Relaxed structures: Nb2CoSi2

In Nb2CoSi2, a fraction x of the Nb atoms was replaced by Ta. Every composition used one cell of 10 atoms with 4 of these sites, and the atoms and the lattice relaxed.

Nb2CoSi2 (started in Immm), relaxed in LDA (VASP):
{"group": "C2/m", "cell": {"a": 6.134, "b": 7.721, "c": 3.559, "beta": 125.45}, "sites": [["Co", "2c", 0, 0, 0.5], ["Nb", "4g", 0, 0.2981, 0], ["Si", "4i", 0.2365, 0.5, 0.7365]]}

Nb2CoSi2 (Immm), relaxed in mBEEF (VASP):
{"group": "Immm", "cell": {"a": 3.561, "b": 4.998, "c": 7.725}, "sites": [["Co", "2b", 0, 0.5, 0.5], ["Nb", "4i", 0, 0, 0.2976], ["Si", "4g", 0, 0.2643, 0]]}

Nb2CoSi2 (Immm), relaxed in HSE06 (our DFT code):
{"group": "Immm", "cell": {"a": 3.564, "b": 5.013, "c": 7.751}, "sites": [["Co", "2b", 0, 0.5, 0.5], ["Nb", "4i", 0, 0, 0.2986], ["Si", "4g", 0, 0.2633, 0]]}

TaNbCoSi2 (Imm2), relaxed in r2SCAN (our DFT code):
{"group": "Imm2", "cell": {"a": 3.586, "b": 5.01, "c": 7.747}, "sites": [["Co", "2b", 0, 0.5, 0.5008], ["Nb", "2a", 0, 0, 0.7014], ["Si", "4d", 0, 0.2636, 0.9999], ["Ta", "2a", 0, 0, 0.298]]}

TaNbCoSi2 (Imm2), relaxed in LDA (VASP):
{"group": "Imm2", "cell": {"a": 3.555, "b": 4.984, "c": 7.692}, "sites": [["Co", "2b", 0, 0.5, 0.5011], ["Nb", "2a", 0, 0, 0.7017], ["Si", "4d", 0, 0.2639, 0.9997], ["Ta", "2a", 0, 0, 0.2977]]}

TaNbCoSi2 (Imm2), relaxed in mBEEF (VASP):
{"group": "Imm2", "cell": {"a": 3.558, "b": 4.982, "c": 7.686}, "sites": [["Co", "2b", 0, 0.5, 0.5008], ["Nb", "2a", 0, 0, 0.7021], ["Si", "4d", 0, 0.2645, 0.9999], ["Ta", "2a", 0, 0, 0.2973]]}

TaNbCoSi2 (Imm2), relaxed in HSE06 (our DFT code):
{"group": "Imm2", "cell": {"a": 3.564, "b": 5.003, "c": 7.735}, "sites": [["Co", "2b", 0, 0.5, 0.4993], ["Nb", "2a", 0, 0, 0.2989], ["Si", "4d", 0, 0.2633, 0], ["Ta", "2a", 0, 0, 0.7019]]}

TaNbCoSi2 (Imm2), relaxed in PBEsol (SIESTA):
{"group": "Imm2", "cell": {"a": 3.581, "b": 5.011, "c": 7.704}, "sites": [["Co", "2b", 0, 0.5, 0.501], ["Nb", "2a", 0, 0, 0.7018], ["Si", "4d", 0, 0.2646, 0.9998], ["Ta", "2a", 0, 0, 0.2976]]}

Ta2CoSi2 (Immm), relaxed in r2SCAN (our DFT code):
{"group": "Immm", "cell": {"a": 3.583, "b": 4.996, "c": 7.72}, "sites": [["Co", "2b", 0, 0.5, 0.5], ["Si", "4g", 0, 0.2637, 0], ["Ta", "4i", 0, 0, 0.2983]]}

Ta2CoSi2 (Immm), relaxed in mBEEF (VASP):
{"group": "Immm", "cell": {"a": 3.555, "b": 4.967, "c": 7.647}, "sites": [["Co", "2b", 0, 0.5, 0.5], ["Si", "4g", 0, 0.2646, 0], ["Ta", "4i", 0, 0, 0.2978]]}

Ta2CoSi2 (Immm), relaxed in HSE06 (our DFT code):
{"group": "Immm", "cell": {"a": 3.567, "b": 4.992, "c": 7.718}, "sites": [["Co", "2b", 0, 0.5, 0.5], ["Si", "4g", 0, 0.2632, 0], ["Ta", "4i", 0, 0, 0.2985]]}

Ta2CoSi2 (Immm), relaxed in PBEsol (SIESTA):
{"group": "Immm", "cell": {"a": 3.579, "b": 4.999, "c": 7.68}, "sites": [["Co", "2b", 0, 0.5, 0.5], ["Si", "4g", 0, 0.2648, 0], ["Ta", "4i", 0, 0, 0.2979]]}
